Relaxed crystal structures

MnFe4Si3 (Im-3m), relaxed in PBE:
{"group": "Im-3m", "cell": {"a": 5.546}, "sites": [["Mn", "2a", 0, 0, 0], ["Si", "6b", 0, 0.5, 0.5], ["Fe", "8c", 0.25, 0.25, 0.25]]}

MoFe4Si3 (Im-3m), relaxed in PBE:
{"group": "Im-3m", "cell": {"a": 5.676}, "sites": [["Mo", "2a", 0, 0, 0], ["Si", "6b", 0, 0.5, 0.5], ["Fe", "8c", 0.25, 0.25, 0.25]]}

CrFe4Si3 (Im-3m), relaxed in PBE:
{"group": "Im-3m", "cell": {"a": 5.553}, "sites": [["Cr", "2a", 0, 0, 0], ["Si", "6b", 0, 0.5, 0.5], ["Fe", "8c", 0.25, 0.25, 0.25]]}
